Relaxed surfaces of MgHg4S5 (I-4m2)

Miller indices refer to the conventional cell with roughly a = 4.2 Å, c = 29.5 Å. A slab's termination, or an adsorbate's site, needn't be the most stable one. Unless it was free, the lattice is the bulk crystal's, which may come from another functional.

A (001) slab (8 Hg, 2 Mg and 10 S atoms), relaxed in r2SCAN+rVV10 with the first 10 atoms held:
20
Lattice="5.8598 0 0 0 5.8598 0 0 0 28.8435" pbc="T T F"
S 4.395 1.465 11.622
S 1.465 4.395 11.622
Hg 0 0 13.111
Hg 2.93 2.93 13.111
S 1.465 1.465 14.607
S 4.395 4.395 14.607
Mg 2.93 0 15.909
Mg 0 2.93 15.909
S 4.395 1.465 17.212
S 1.465 4.395 17.212
Hg 0 0 8.374
S 1.642 1.642 8.556
S 4.218 4.218 8.556
Hg 2.93 0 10.111
Hg 0 2.93 10.111
Hg 0 0 18.731
Hg 2.93 2.93 18.731
S 1.64 1.289 20.289
S 4.219 4.57 20.289
Hg 0 2.93 20.483

A (100) slab (20 Hg, 5 Mg and 25 S atoms), relaxed in r2SCAN+rVV10:
50
Lattice="4.1435 0 0 0 29.0469 0 0 0 22.607" pbc="T T F"
S 2.072 1.274 6.915
S 2.072 7.192 6.961
S 2.072 18.825 6.955
S 2.072 24.82 6.979
S 2.072 13.201 7.14
Mg 0 0.27 7.509
Hg 0 6.015 7.64
Hg 0 12.018 7.737
Hg 0 17.658 7.655
Hg 0 23.645 7.658
Hg 2.072 2.589 9.059
Hg 2.072 8.522 9.103
Hg 2.072 20.213 9.052
Hg 2.072 26.161 9.127
S 0 4.108 9.239
Mg 2.072 14.457 9.222
S 0 21.724 9.241
S 0 10.038 9.264
S 0 15.777 9.286
S 0 27.669 9.262
S 2.072 1.265 11.304
Hg 0 5.627 11.304
S 2.072 7.132 11.304
Hg 0 11.574 11.304
S 2.072 13.122 11.304
Hg 0 17.386 11.304
S 2.072 18.875 11.304
Hg 0 23.247 11.304
S 2.072 24.743 11.304
Mg 0 29.003 11.304
S 0 10.038 13.343
S 0 15.777 13.322
S 0 27.669 13.345
S 0 4.108 13.368
Mg 2.072 14.457 13.385
S 0 21.724 13.366
Hg 2.072 2.589 13.548
Hg 2.072 8.522 13.504
Hg 2.072 26.161 13.48
Hg 2.072 20.213 13.555
Hg 0 12.018 14.87
Hg 0 23.645 14.949
Hg 0 6.015 14.967
Hg 0 17.658 14.952
Mg 0 0.27 15.098
S 2.072 13.201 15.467
S 2.072 7.192 15.646
S 2.072 24.82 15.628
S 2.072 1.274 15.693
S 2.072 18.825 15.652

A (001) slab (4 Hg, 1 Mg and 5 S atoms), relaxed in r2SCAN+rVV10 with the first 4 atoms held:
10
Lattice="4.1435 0 0 0 4.1435 0 0 0 27.3559" pbc="T T F"
Hg 0 0 11.624
S 0 2.072 13.119
Mg 2.072 2.072 14.422
S 2.072 0 15.724
S 0 2.072 7.295
Hg 2.072 2.072 8.56
S 2.072 0 10.188
Hg 0 0 17.196
S 0 2.072 18.744
Hg 2.072 2.072 20.254

A (1 1 10) slab (20 Hg, 5 Mg and 25 S atoms), relaxed in r2SCAN+rVV10:
50
Lattice="5.8598 0 0 0 20.6286 0 0 0 22.7843" pbc="T T F"
S 4.498 1.974 7.05
S 4.398 6.17 7.037
S 4.452 10.352 7.036
S 4.386 14.475 7.088
S 4.284 18.68 7.285
Hg 5.575 4.112 7.705
Hg 5.559 8.243 7.72
Mg 5.605 20.601 7.726
Hg 5.591 12.431 7.79
Hg 5.466 16.59 7.785
Hg 3.105 1.975 9.134
Hg 3.042 10.332 9.11
Hg 3.108 6.156 9.223
Hg 3.076 14.524 9.243
S 1.617 4.066 9.327
S 1.595 8.236 9.341
Mg 2.972 18.547 9.325
S 1.56 20.542 9.279
S 1.592 12.418 9.426
S 1.523 16.567 9.426
S 4.437 18.417 11.32
Hg 0.004 20.556 11.328
S 4.397 1.994 11.403
Hg 0.083 4.011 11.371
S 4.505 6.153 11.392
Hg 0.083 8.295 11.414
S 4.397 10.312 11.381
Mg 0.079 16.467 11.392
Hg 0.004 12.378 11.456
S 4.437 14.517 11.465
S 1.595 4.07 13.443
S 1.523 16.367 13.359
S 1.592 20.517 13.358
S 1.617 8.24 13.457
S 1.56 12.393 13.505
Mg 2.972 14.388 13.459
Hg 3.076 18.411 13.541
Hg 3.108 6.15 13.561
Hg 3.105 10.331 13.65
Hg 3.042 1.974 13.675
Hg 5.466 16.345 14.999
Hg 5.591 20.503 14.994
Hg 5.559 4.063 15.064
Hg 5.575 8.194 15.079
Mg 5.605 12.334 15.059
S 4.284 14.255 15.499
S 4.452 1.953 15.748
S 4.398 6.136 15.747
S 4.498 10.332 15.735
S 4.386 18.459 15.696

A (118) slab (40 Hg, 10 Mg and 50 S atoms), relaxed in r2SCAN+rVV10 with the first 38 atoms held:
100
Lattice="11.7196 0 0 2.9299 18.6623 0 0 0 25.7206" pbc="T T F"
S 4.395 11.209 10.902
S 10.255 11.209 10.902
Hg 5.86 9.125 11.103
Hg 11.72 9.125 11.103
S 4.395 7.046 11.308
S 10.255 7.046 11.308
Hg 5.86 4.969 11.514
Hg 11.72 4.969 11.514
S 4.395 2.891 11.72
S 10.255 2.891 11.72
Hg 5.86 0.814 11.926
Hg 11.72 0.814 11.926
S 7.325 17.399 12.133
S 13.185 17.399 12.133
Hg 2.93 15.32 12.337
Hg 8.79 15.32 12.337
S 7.325 13.236 12.538
S 13.185 13.236 12.538
Mg 2.93 11.303 12.86
Mg 8.79 11.303 12.86
S 7.325 9.369 13.183
S 13.185 9.369 13.183
Hg 2.93 7.285 13.383
Hg 8.79 7.285 13.383
S 1.465 5.206 13.588
S 7.325 5.206 13.588
Hg 2.93 3.129 13.794
Hg 8.79 3.129 13.794
S 1.465 1.051 14
S 7.325 1.051 14
Hg 5.86 17.636 14.206
Hg 11.72 17.636 14.206
S 4.395 15.559 14.413
S 10.255 15.559 14.413
Hg 5.86 13.48 14.617
Hg 11.72 13.48 14.617
S 4.395 11.396 14.818
S 10.255 11.396 14.818
S 10.897 6.839 7.266
S 4.313 2.336 7.423
S 9.983 2.273 7.387
Hg 10.669 4.541 7.472
S 7.249 16.845 7.8
S 13.194 17.012 7.822
Hg 5.478 0.251 8.316
Hg 5.922 3.77 8.288
Hg 11.439 0.488 8.362
S 7.124 13.072 8.499
S 12.987 13.104 8.494
Hg 9.12 7.547 8.668
Mg 8.459 15.005 8.734
Mg 2.563 15.074 8.695
S 7.172 8.928 8.91
S 13.044 8.99 8.887
Hg 2.467 11.119 9.295
Hg 8.312 11.093 9.303
S 1.375 4.74 9.352
S 7.504 4.992 9.487
Hg 2.919 2.849 9.601
Hg 8.854 2.769 9.638
Hg 2.403 6.968 9.686
S 1.6 0.622 9.923
S 7.372 0.635 9.874
Hg 11.842 17.215 9.925
Hg 5.947 17.12 9.965
S 4.393 15.111 10.233
S 10.289 15.161 10.264
Mg 11.698 13.168 10.548
Mg 5.835 13.161 10.552
Mg 11.683 9.417 15.164
Mg 5.851 9.464 15.179
S 10.27 7.441 15.487
S 4.412 7.498 15.458
S 4.524 3.315 15.804
S 10.311 3.32 15.836
Hg 11.845 5.418 15.802
Hg 5.947 5.466 15.753
Hg 8.264 15.659 16.03
Hg 5.861 1.099 16.13
Hg 11.775 1.173 16.075
S 13.363 17.608 16.237
Hg 2.447 11.455 16.423
Hg 8.338 11.54 16.419
S 7.229 17.882 16.368
S 7.174 13.646 16.839
S 13.04 13.637 16.809
Mg 2.58 7.525 17.002
Mg 8.444 7.605 17.015
Hg 3.253 15.035 17.058
S 12.975 9.477 17.22
S 7.137 9.556 17.229
Hg 8.858 0.175 17.436
Hg 2.642 3.441 17.364
Hg 8.423 3.708 17.393
S 1.494 5.597 17.896
S 7.231 5.754 17.926
Hg 4.786 18.065 18.248
S 7.255 1.619 18.297
S 1.172 1.671 18.335
S 5.027 15.77 18.45
